Relaxed structures from a DFT study of an O vacancy near the interface of amorphous Al2O3 on amorphous InGaZnO4

They can include metastable forms and reference structures, such as a clean host or a free molecule. Learned potentials proposed many of the starting structures, and made any amorphous part.

A periodic cell (Al52Ga20In20O157Zn20), relaxed in r2SCAN:
269
Lattice="11 0 0 0 11 0 0 0 25.6374" pbc="T T T"
O 7.591 9.504 0.237
O 0.286 9.93 0.249
Ga 8.287 3.745 0.304
In 2.579 3.947 0.498
Zn 6.875 0.264 0.59
O 5.715 7.197 0.649
Zn 3.614 0.52 0.67
Ga 5.699 5.309 1.093
O 8.98 5.323 1.061
In 3.584 7.519 1.083
O 1.393 7.717 1.124
In 9.419 9.095 1.105
O 5.881 3.24 1.173
In 10.96 6.14 1.16
O 3.843 5.396 1.315
O 3.36 9.76 1.548
O 3.096 2.198 1.609
O 9.049 2.652 1.606
Zn 10.953 2.878 1.65
O 0.42 0.966 1.754
Zn 1.491 9.639 1.844
O 5.639 0.313 2.136
O 0.917 4.446 2.184
Ga 5.805 2.08 2.549
O 9.684 7.503 2.55
O 8.865 10.508 2.624
O 6.409 5.562 2.883
Zn 8.46 5.765 2.921
Ga 10.442 0.29 3.148
O 4.365 7.709 3.104
Ga 2.882 1.983 3.402
In 4.401 9.893 3.399
Zn 8.823 2.804 3.524
O 0.466 9.693 3.522
O 1.125 6.686 3.705
O 7.139 1.936 3.828
O 4.621 2.652 3.882
Zn 5.024 4.671 4.015
Ga 1.359 4.827 3.965
Ga 10.798 7.934 3.979
O 2.968 0.299 4.081
O 9.268 4.512 4.238
Zn 2.939 7.101 4.291
In 6.097 7.349 4.318
O 1.682 2.942 4.362
O 6.173 9.434 4.376
In 7.622 10.911 4.403
O 10.067 1.465 4.489
O 3.222 5.155 4.572
Zn 1.708 10.135 5.014
O 7.967 6.923 5.075
O 3.069 8.798 5.178
Ga 5.73 2.328 5.502
O 6.187 4.138 5.538
Zn 0.083 2.78 5.633
O 0.798 4.778 5.845
O 10.731 8.041 5.783
O 8.92 10.104 5.827
In 8.234 4.977 5.956
O 6.684 0.894 6.104
O 5.145 6.762 6.15
In 2.759 3.911 6.31
O 4.119 2.198 6.548
Zn 0.314 6.409 6.702
In 8.755 8.184 6.713
O 0.992 10.631 6.764
In 3.967 8.224 6.974
In 9.938 0.396 7.077
Zn 2.746 0.803 7.118
O 9.7 2.517 7.127
O 1.455 2.428 7.17
Zn 5.615 5.312 7.434
O 9.443 6.191 7.389
O 4.23 10.311 7.42
O 1.839 7.49 7.591
O 7.405 4.411 7.81
Ga 0.899 9.084 7.811
In 6.38 10.775 7.826
O 7.025 8.737 7.858
O 3.943 4.408 7.97
O 8.365 0.337 8.511
In 8.001 2.522 8.543
Ga 4.338 2.636 8.499
O 10.177 8.863 8.461
O 6 1.833 8.688
In 0.198 3.02 8.775
Zn 8.555 5.477 9.02
O 3.271 1.105 9.115
O 4.213 8.206 9.094
O 10.85 0.954 9.279
O 1.954 9.63 9.33
Ga 3.864 10.1 9.318
O 5.904 5.968 9.397
Zn 2.266 7.474 9.574
O 9.405 3.783 9.671
In 6.303 8.031 9.68
Zn 1.554 0.425 9.949
O 1.613 3.833 10.03
O 5.625 10.346 10.014
Ga 9.989 7.906 10.066
O 8.333 7.014 10.232
O 4.487 3.301 10.373
O 0.474 6.903 10.391
In 9.298 0.204 10.49
Ga 4.679 5.156 10.478
Zn 5.918 1.468 10.65
O 7.868 1.724 10.707
O 3.17 6.298 10.81
Ga 2.817 2.893 11.151
O 9.708 9.333 11.273
O 2.012 1.312 11.568
In 1.219 5.301 11.611
In 9.017 3.064 11.759
O 3.467 9.28 11.78
Zn 7.482 6.277 11.96
Ga 4.206 7.383 12.027
O 5.955 8.226 11.954
O 5.305 5.734 12.191
Zn 5.166 10.242 12.194
O 10.764 3.869 12.3
O 5.161 1.178 12.352
O 10.042 1.047 12.475
O 2.797 4.07 12.534
O 7.768 4.513 12.535
Ga 0.854 1.208 12.956
Ga 9.803 8.862 13.062
O 8.366 7.628 13.259
O 0.566 8.27 13.349
Ga 2.331 9.139 13.255
O 3.198 7.366 13.531
Zn 4.274 4.667 13.562
O 0.785 5.583 13.706
O 7.735 2.175 13.826
Ga 6.727 8.291 13.778
O 1.497 10.739 13.844
Ga 5.837 1.677 13.999
O 6.393 10.05 13.969
Al 10.992 4.057 14.078
Al 7.601 3.982 14.215
O 0.759 2.447 14.275
O 5.599 3.507 14.546
O 9.536 9.97 14.5
Al 0.692 7.023 14.61
In 9.303 1.083 14.741
O 9.358 3.91 14.858
O 7.332 5.546 15.118
O 3.141 9.29 15.055
Al 3.626 7.559 15.324
O 5.718 7.631 15.262
O 4.092 5.728 15.362
O 10.207 7.251 15.524
Al 6.257 10.87 15.546
Al 1.946 10.461 15.595
O 2.989 3.468 15.721
O 1.952 6.871 15.794
Al 1.339 2.55 16.011
O 0.607 4.287 16.023
Al 2.369 5.116 16.044
Al 5.757 5.857 15.979
Al 8.639 6.498 15.978
Al 9.845 9.004 15.98
O 7.876 0.284 16.202
O 2.21 1.049 16.2
Al 4.63 3.088 16.261
O 8.207 8.279 16.274
O 0.466 9.696 16.33
O 10.477 1.917 16.452
Al 9.785 3.629 16.663
O 5.556 9.797 16.759
O 5.66 4.329 17.007
Al 6.587 8.32 16.965
O 8.006 2.874 17.189
O 8.924 5.214 17.196
O 3.962 7.713 17.276
O 6.687 6.535 17.429
O 2.734 10.234 17.611
Al 7.916 1.195 17.723
O 4.389 1.996 17.663
Al 7.285 4.41 17.668
O 2.499 5.247 17.816
Al 4.192 9.372 17.803
Al 2.696 1.142 17.996
O 1.543 2.628 17.992
Al 0.981 9.646 18.049
Al 2.724 6.918 18.304
O 10.317 3.561 18.48
O 1.392 8.022 18.55
O 10.195 9.149 18.548
O 6.509 0.593 18.597
Al 10.899 1.833 18.623
Al 1.156 4.346 18.638
O 9.324 0.878 18.738
O 6.838 8.63 18.721
O 0.869 0.254 18.806
O 0.132 5.806 18.869
Al 9.475 5.118 19.229
Al 7.248 6.903 19.181
Al 5.167 1.622 19.321
Al 10.724 7.505 19.275
O 7.522 4.822 19.362
O 8.979 6.909 19.373
O 4.567 9.414 19.587
Al 9.48 10.359 19.638
O 3.429 1 19.699
Al 6.397 10.066 19.781
O 3.463 6.788 19.912
O 1.89 4.287 20.326
O 5.965 6.478 20.34
O 0.471 1.972 20.419
O 6.004 2.888 20.368
O 8.002 10.279 20.517
Al 0.96 0.248 20.7
Al 4.835 7.84 20.724
O 5.569 0.455 20.815
Al 6.168 4.702 20.771
O 2.121 9.866 20.823
Al 3.793 10.627 20.85
O 9.819 4.753 20.944
Al 2.96 5.531 21.039
O 0.157 7.538 20.996
O 10.452 10.401 21.07
O 6.192 8.87 21.435
Al 1.31 3.047 21.471
O 4.391 4.632 21.604
Al 6.597 1.739 21.762
Al 0.083 5.839 21.827
Al 1.701 8.241 21.77
O 3.61 8.249 22.005
Al 7.602 9.674 22.124
O 8.275 2.388 22.212
O 1.845 6.314 22.157
O 7.21 4.914 22.283
Al 8.89 4.24 22.38
O 0.999 0.531 22.516
O 2.717 2.488 22.464
O 0.462 4.01 22.647
O 3.878 10.986 22.686
Al 4.149 3.433 22.893
Al 10.614 10.285 22.867
O 6.984 0.157 22.974
O 9.063 9.113 22.976
O 5.635 2.498 23.072
O 9.797 5.992 23.081
Al 2.481 0.886 23.292
O 0.787 8.914 23.27
O 5.038 6.457 23.597
Al 4.148 7.918 23.633
Al 6.593 5.786 23.71
Al 5.346 10.846 23.678
Al 8.705 1.748 23.835
Al 9.28 7.505 23.769
O 10 0.555 24.17
O 9.32 3.565 24.183
O 7.585 7.197 24.196
O 5.368 9.15 24.236
Al 0.107 3.938 24.338
O 4.061 3.517 24.663
O 2.83 8.052 24.758
O 2.171 0.547 24.954
Al 5.721 2.696 24.983
Al 1.05 8.419 25.013
O 5.181 0.864 25.123
O 7.501 1.977 25.142
O 6.692 4.618 25.081
O 1.005 5.152 25.218
O 10.269 7.697 25.232
Al 6.564 8.251 25.207
O 0.578 2.579 25.354
Al 0.467 0.752 25.512

A periodic cell (Al52Ga20In20O157Zn20, charge +2), relaxed in r2SCAN:
269
Lattice="11 0 0 0 11 0 0 0 25.6374" pbc="T T T"
O 7.59 9.508 0.228
O 0.287 9.915 0.224
Ga 8.291 3.736 0.255
In 2.593 3.966 0.495
Zn 6.874 0.268 0.577
O 5.716 7.203 0.623
Zn 3.617 0.524 0.663
O 9.005 5.316 0.983
Ga 5.707 5.319 1.065
In 10.978 6.134 1.13
In 3.611 7.551 1.065
O 1.416 7.706 1.112
In 9.416 9.084 1.086
O 5.886 3.253 1.157
O 3.855 5.415 1.343
O 3.103 2.209 1.604
O 9.032 2.654 1.584
Zn 10.942 2.889 1.596
O 3.353 9.776 1.574
O 0.421 0.973 1.709
Zn 1.483 9.627 1.815
O 5.608 0.337 2.105
O 0.908 4.449 2.174
Ga 5.76 2.096 2.525
O 9.683 7.498 2.536
O 8.842 10.475 2.642
Zn 8.455 5.776 2.803
O 6.428 5.626 2.852
Ga 10.422 0.303 3.066
O 4.418 7.778 3.109
Ga 2.882 2.009 3.393
In 4.428 9.96 3.407
Zn 8.779 2.847 3.479
O 0.443 9.706 3.494
O 1.101 6.694 3.724
O 7.077 1.954 3.853
O 4.608 2.721 3.86
Zn 4.997 4.757 3.943
Ga 1.31 4.829 3.964
Ga 10.782 7.948 3.976
O 2.999 0.353 4.149
O 9.246 4.564 4.164
Zn 2.939 7.121 4.216
O 1.653 2.935 4.349
In 6.158 7.468 4.278
O 9.965 1.459 4.396
In 7.751 0.011 4.483
O 6.198 9.59 4.479
O 3.193 5.178 4.553
Zn 1.68 10.161 4.96
O 8.014 7.057 5.064
O 3.019 8.802 5.149
Ga 5.786 2.426 5.442
O 6.187 4.246 5.472
Zn 0.104 2.621 5.587
O 0.766 4.752 5.843
O 10.755 8.099 5.805
In 8.237 5.104 5.856
O 5.203 6.817 6.085
O 8.824 10.183 6.072
O 6.951 1.227 6.297
In 2.755 3.936 6.278
O 4.188 2.239 6.507
Zn 0.33 6.398 6.67
In 8.777 8.191 6.749
O 1.018 10.637 6.745
In 3.964 8.216 6.893
Zn 2.796 0.827 6.979
O 1.512 2.416 7.144
O 9.809 2.355 7.11
Zn 5.611 5.331 7.32
O 4.341 10.343 7.259
In 9.993 0.23 7.419
O 9.461 6.219 7.398
O 1.862 7.444 7.577
O 7.436 4.468 7.696
Ga 0.929 9.03 7.693
In 6.464 10.77 7.738
O 3.96 4.438 7.943
O 7.085 8.768 7.914
In 7.939 2.507 8.113
Ga 4.348 2.658 8.454
O 10.223 8.95 8.486
O 6.019 1.886 8.7
In 0.202 2.955 8.715
O 8.305 0.434 8.784
O 3.288 1.108 9.031
Zn 8.505 5.482 8.997
O 4.232 8.243 9.004
Ga 3.879 10.164 9.097
O 2.005 9.665 9.205
O 5.97 5.989 9.316
O 10.852 0.923 9.405
O 9.3 3.631 9.569
Zn 2.323 7.617 9.587
In 6.284 8.046 9.674
O 5.573 10.345 9.935
Zn 1.603 0.401 9.967
O 1.536 3.806 10.036
Ga 10.008 7.984 10.115
O 4.475 3.336 10.345
O 8.379 7.017 10.255
Ga 4.748 5.178 10.391
O 0.546 7.045 10.447
Zn 5.928 1.328 10.512
In 9.239 0.267 10.707
O 3.218 6.297 10.734
Ga 2.824 2.935 11.111
O 7.671 1.584 11.435
O 9.741 9.36 11.401
In 1.342 5.399 11.515
O 2.137 1.312 11.578
In 9.21 3.133 11.612
O 3.22 9.148 11.759
Zn 7.538 6.211 11.992
O 5.779 8.387 11.977
Zn 4.833 10.206 11.968
O 5.39 5.787 12.109
Ga 4.154 7.326 12.06
O 5.094 1.04 12.267
O 10.775 4.294 12.319
O 10.206 1.253 12.416
O 2.787 4.12 12.511
O 7.984 4.465 12.524
Ga 1 1.245 12.983
Ga 6.475 1.745 13.175
Ga 9.747 8.795 13.188
O 8.252 7.644 13.251
Ga 2.182 9.013 13.295
Zn 4.41 4.445 13.463
O 3.094 7.27 13.531
O 0.459 8.097 13.559
Ga 6.628 8.407 13.683
O 5.934 3.393 13.94
O 1.422 10.699 13.855
Al 10.986 4.099 14.038
O 6.615 10.194 14.08
O 7.967 2.066 14.164
Al 7.722 3.936 14.202
O 0.748 2.504 14.31
O 1.026 5.475 14.346
O 9.521 9.934 14.609
In 9.573 1.024 14.864
O 9.462 3.96 14.916
Al 0.584 7.061 15.006
O 3.11 9.235 15.019
O 7.347 5.492 15.068
O 5.632 7.579 15.143
O 4.05 5.648 15.247
Al 3.662 7.523 15.266
Al 1.975 10.447 15.6
O 2.9 3.451 15.746
Al 2.207 5.108 15.787
Al 5.737 5.742 15.792
O 10.034 7.327 15.842
Al 7.019 10.182 15.76
Al 1.325 2.514 16.11
O 2.016 6.943 16.088
O 2.213 1.019 16.248
Al 8.444 6.51 16.156
O 7.895 8.529 16.206
Al 9.742 9.132 16.296
O 0.497 9.68 16.316
O 8.251 0.157 16.464
O 10.536 1.9 16.516
O 0.616 4.245 16.496
Al 9.796 3.604 16.73
O 5.603 9.794 16.746
O 5.595 4.339 16.955
Al 6.263 8.133 17.027
Al 3.976 3.658 17.125
O 7.979 2.812 17.208
O 8.887 5.131 17.228
O 6.814 6.457 17.288
O 4.18 7.715 17.27
O 2.752 10.194 17.607
Al 7.235 4.328 17.662
O 2.785 5.061 17.717
Al 4.243 9.425 17.817
Al 7.902 1.191 17.861
O 4.215 2.176 17.987
Al 1.023 9.619 18.024
Al 2.632 1.071 18.115
O 1.536 2.536 18.087
Al 2.75 6.873 18.123
Al 1.118 4.299 18.449
O 10.109 9.138 18.355
O 1.4 7.99 18.507
O 6.433 0.558 18.608
O 10.259 3.492 18.562
Al 10.882 1.806 18.748
O 0.164 5.775 18.748
O 6.713 8.486 18.736
O 0.854 0.19 18.824
O 9.31 0.893 18.874
Al 9.482 5.072 19.188
Al 7.252 6.812 19.208
Al 10.743 7.445 19.196
O 7.465 4.813 19.341
O 8.992 6.877 19.268
Al 5.107 1.565 19.457
O 4.547 9.389 19.593
Al 9.483 10.306 19.625
O 3.364 0.864 19.81
O 3.451 6.748 19.786
Al 6.365 9.993 19.806
O 1.867 4.261 20.211
O 5.939 6.417 20.336
O 6.008 2.846 20.403
O 0.478 1.897 20.483
O 7.998 10.153 20.471
Al 0.977 0.175 20.733
Al 4.819 7.783 20.675
Al 6.136 4.655 20.798
O 2.085 9.758 20.813
O 5.574 0.402 20.859
O 9.787 4.77 20.913
Al 2.934 5.503 20.929
O 0.121 7.496 20.921
Al 3.76 10.489 20.922
O 10.46 10.314 21.045
Al 1.332 3.059 21.419
O 6.172 8.823 21.424
O 4.348 4.599 21.56
Al 1.67 8.176 21.733
Al 6.605 1.705 21.794
Al 0.066 5.817 21.793
O 3.613 8.215 21.957
O 1.838 6.29 22.069
Al 7.589 9.626 22.117
O 8.279 2.365 22.199
O 7.204 4.892 22.275
Al 8.885 4.22 22.36
O 1.012 0.418 22.536
O 2.699 2.467 22.453
O 0.47 4.017 22.594
O 3.86 10.936 22.712
Al 4.125 3.427 22.886
Al 10.604 10.22 22.861
O 6.993 0.127 22.965
O 9.053 9.082 22.97
O 5.618 2.489 23.068
O 9.806 5.971 23.071
O 0.753 8.817 23.245
Al 2.475 0.87 23.294
O 5.03 6.429 23.567
Al 4.155 7.901 23.597
Al 6.592 5.779 23.695
Al 5.349 10.829 23.677
Al 8.723 1.733 23.821
Al 9.29 7.478 23.767
O 9.332 3.552 24.147
O 10 0.527 24.151
O 7.588 7.185 24.182
O 5.378 9.13 24.209
Al 0.122 3.941 24.294
O 4.056 3.522 24.656
O 2.844 8.058 24.735
O 2.177 0.55 24.959
Al 5.718 2.695 24.966
Al 1.059 8.393 24.994
O 5.186 0.86 25.112
O 7.505 1.976 25.117
O 6.693 4.616 25.063
O 1.028 5.145 25.189
O 10.271 7.678 25.236
Al 6.577 8.251 25.185
O 0.566 2.575 25.314
Al 0.463 0.745 25.475

A periodic cell (Al52Ga20In20O157Zn20, charge +2), relaxed in r2SCAN:
269
Lattice="11 0 0 0 11 0 0 0 25.6374" pbc="T T T"
O 7.544 9.482 0.211
O 0.263 9.91 0.216
Ga 8.301 3.736 0.292
In 2.563 3.943 0.498
Zn 6.945 0.258 0.7
Zn 3.542 0.543 0.674
O 5.681 7.195 0.673
In 9.384 9.092 1.019
Ga 5.681 5.3 1.059
O 8.951 5.32 1.069
In 10.925 6.135 1.128
In 3.557 7.5 1.094
O 1.379 7.716 1.141
O 5.809 3.228 1.162
O 3.828 5.373 1.346
O 9.086 2.661 1.608
Zn 10.992 2.902 1.636
O 0.39 0.966 1.727
O 3.085 2.181 1.686
O 3.279 9.889 1.697
Zn 1.408 9.642 1.827
O 0.916 4.505 2.165
O 5.789 0.296 2.387
O 8.723 10.622 2.42
O 9.604 7.543 2.506
Ga 5.718 2.134 2.561
O 6.367 5.577 2.853
Zn 8.408 5.819 2.904
Ga 10.296 0.329 3.038
O 4.243 7.725 3.112
Ga 2.812 2.038 3.474
Zn 8.813 2.914 3.488
O 0.326 9.744 3.476
In 4.176 9.911 3.573
O 7.097 2.155 3.815
O 1.012 6.728 3.763
O 4.56 2.715 3.915
Zn 4.936 4.729 3.925
Ga 10.669 7.98 3.946
Ga 1.297 4.888 3.975
In 7.298 10.941 4.091
O 9.343 4.587 4.235
O 1.538 3.026 4.284
Zn 2.835 7.13 4.302
In 5.985 7.356 4.28
O 2.87 0.469 4.468
O 10.031 1.475 4.457
O 5.928 9.434 4.55
O 3.17 5.194 4.593
O 7.88 6.938 4.975
O 2.878 8.874 5.138
Zn 1.422 10.125 5.069
O 8.669 10.051 5.426
Ga 5.809 2.511 5.46
O 6.167 4.34 5.506
Zn 0.138 2.906 5.618
O 10.605 8.16 5.75
In 8.264 5.042 5.925
O 6.686 0.989 5.971
O 0.847 4.906 5.965
O 4.998 6.881 6.131
In 9.65 0.545 6.415
In 2.806 4.125 6.445
In 8.602 8.252 6.54
Zn 2.927 0.966 6.573
O 4.254 2.452 6.601
Zn 0.277 6.583 6.704
O 0.639 10.747 6.723
In 3.85 8.38 6.929
O 9.772 2.614 7.026
O 1.601 2.437 7.059
Zn 5.65 5.433 7.328
O 4.148 10.514 7.278
O 9.376 6.357 7.354
O 1.692 7.771 7.614
In 6.382 10.869 7.657
O 7.438 4.444 7.771
O 7.035 8.858 7.806
Ga 0.739 9.363 7.929
O 4.02 4.559 8.123
O 8.452 0.455 8.176
In 8.091 2.583 8.51
Ga 4.432 2.713 8.557
In 0.269 2.955 8.63
O 6.099 1.897 8.676
O 10.087 9.134 8.77
Zn 8.546 5.565 8.968
O 4.164 8.448 9.03
O 5.948 6.178 9.226
Ga 3.863 10.376 9.177
O 3.373 1.27 9.309
O 1.94 9.866 9.328
O 9.5 3.855 9.575
Zn 2.267 7.77 9.562
In 6.271 8.206 9.645
O 10.879 1.271 9.823
O 5.699 10.431 9.808
O 1.667 3.815 9.887
In 9.34 10.925 10.034
Zn 1.607 0.554 10.154
Ga 4.678 5.302 10.208
Ga 9.952 7.95 10.24
O 8.333 7.029 10.268
O 4.583 3.443 10.416
O 0.529 7.073 10.399
Zn 6.135 1.247 10.564
O 8.081 1.546 10.649
O 3.197 6.446 10.664
Ga 2.891 2.929 11.059
In 1.293 5.375 11.301
In 9.388 2.949 11.543
O 9.721 9.385 11.453
O 2.17 1.402 11.766
Zn 7.502 6.103 11.877
Ga 4.184 7.526 11.932
O 5.872 8.465 11.912
O 3.38 9.362 11.909
O 5.378 5.915 11.969
O 5.285 1.204 12.328
O 10.796 4.299 12.272
O 2.665 4.199 12.383
O 7.975 4.316 12.404
Zn 5.043 10.287 12.521
O 10.141 1.346 12.843
Ga 0.994 1.265 13.14
O 8.317 7.546 13.222
Ga 9.74 8.822 13.236
Zn 4.06 5.003 13.289
Ga 2.214 9.031 13.339
Ga 6 2.322 13.49
O 3.198 7.272 13.469
O 0.482 8.12 13.595
Ga 6.664 8.196 13.664
O 1.459 10.688 13.928
Al 0.14 4.085 13.965
O 5.616 3.973 14.083
Al 8.008 4.059 14.142
O 6.442 9.988 14.065
O 7.654 2.27 14.187
O 1.018 2.624 14.348
O 1.064 5.487 14.407
O 9.446 9.918 14.68
In 9.363 1.092 14.829
O 9.617 3.89 14.861
Al 0.605 7.065 15.044
O 7.48 5.46 15.105
O 5.661 7.362 15.1
O 3.143 9.192 15.051
O 3.922 5.642 15.242
Al 3.688 7.476 15.291
Al 5.684 5.323 15.374
Al 6.973 10.064 15.733
Al 2.003 10.411 15.66
O 2.939 3.437 15.868
Al 2.197 5.085 15.866
O 10.051 7.309 15.872
Al 1.365 2.495 16.143
O 2.016 6.951 16.149
O 7.878 8.482 16.223
O 8.022 0.282 16.337
O 2.255 0.988 16.297
Al 8.462 6.519 16.252
Al 9.777 9.078 16.311
O 0.524 9.622 16.339
O 10.53 1.878 16.44
O 0.649 4.231 16.586
Al 9.848 3.58 16.747
O 5.583 9.673 16.729
O 5.603 4.349 16.909
Al 6.209 7.968 17.032
O 7.977 2.856 17.214
Al 3.997 3.683 17.227
O 8.987 5.112 17.245
O 4.21 7.655 17.304
O 6.965 6.4 17.418
Al 7.255 4.424 17.632
O 2.764 10.143 17.64
Al 7.838 1.217 17.827
O 2.797 5.051 17.795
Al 4.262 9.371 17.849
O 4.228 2.191 18.07
O 1.522 2.478 18.128
Al 1.028 9.572 18.052
Al 2.651 1.047 18.15
Al 2.759 6.85 18.162
O 10.095 9.098 18.354
Al 1.121 4.255 18.492
O 6.408 0.529 18.627
O 10.264 3.438 18.593
O 1.402 7.957 18.572
O 6.69 8.456 18.749
O 9.284 0.835 18.794
Al 10.872 1.758 18.771
O 0.18 5.728 18.834
O 0.84 0.138 18.853
Al 9.483 5.018 19.221
Al 7.28 6.803 19.243
Al 10.75 7.399 19.247
O 9.015 6.841 19.347
O 7.49 4.752 19.369
Al 5.109 1.534 19.509
O 4.543 9.354 19.63
Al 9.466 10.28 19.615
O 3.364 0.821 19.847
O 3.464 6.72 19.831
Al 6.363 9.959 19.811
O 1.887 4.208 20.248
O 5.96 6.378 20.367
O 0.456 1.852 20.511
O 6.009 2.802 20.469
O 7.99 10.144 20.49
Al 0.971 0.133 20.748
Al 4.832 7.744 20.701
Al 6.167 4.617 20.807
O 5.573 0.358 20.898
O 9.79 4.716 20.95
O 2.088 9.728 20.858
Al 2.945 5.46 20.961
O 0.12 7.47 20.974
O 10.444 10.283 21.047
Al 3.769 10.45 20.964
Al 1.321 3.014 21.44
O 6.183 8.781 21.452
O 4.363 4.565 21.603
Al 6.599 1.659 21.838
Al 0.067 5.778 21.814
Al 1.675 8.14 21.758
O 3.619 8.185 21.989
O 1.842 6.251 22.095
Al 7.58 9.609 22.135
O 8.267 2.336 22.25
O 7.199 4.853 22.312
Al 8.88 4.187 22.391
O 2.693 2.422 22.466
O 0.992 0.386 22.556
O 0.472 3.979 22.621
O 3.865 10.911 22.766
Al 4.122 3.374 22.907
Al 10.595 10.189 22.866
O 6.989 0.098 23.016
O 9.047 9.06 22.989
O 5.599 2.408 23.131
O 9.801 5.932 23.096
Al 2.46 0.834 23.303
O 0.753 8.796 23.264
O 5.016 6.406 23.642
Al 4.141 7.879 23.63
Al 6.579 5.746 23.718
Al 9.273 7.446 23.765
Al 5.349 10.814 23.753
Al 8.702 1.711 23.869
O 9.991 0.519 24.183
O 9.328 3.532 24.195
O 7.575 7.152 24.205
O 5.352 9.104 24.236
Al 0.115 3.937 24.313
O 4.031 3.464 24.681
O 2.835 8.056 24.781
O 2.147 0.536 24.971
Al 5.7 2.646 25.014
Al 1.042 8.382 25.007
O 6.687 4.595 25.1
O 5.198 0.801 25.242
O 7.5 1.958 25.182
O 1.002 5.16 25.195
O 10.256 7.659 25.232
Al 6.54 8.21 25.2
O 0.597 2.585 25.343
Al 0.433 0.747 25.485
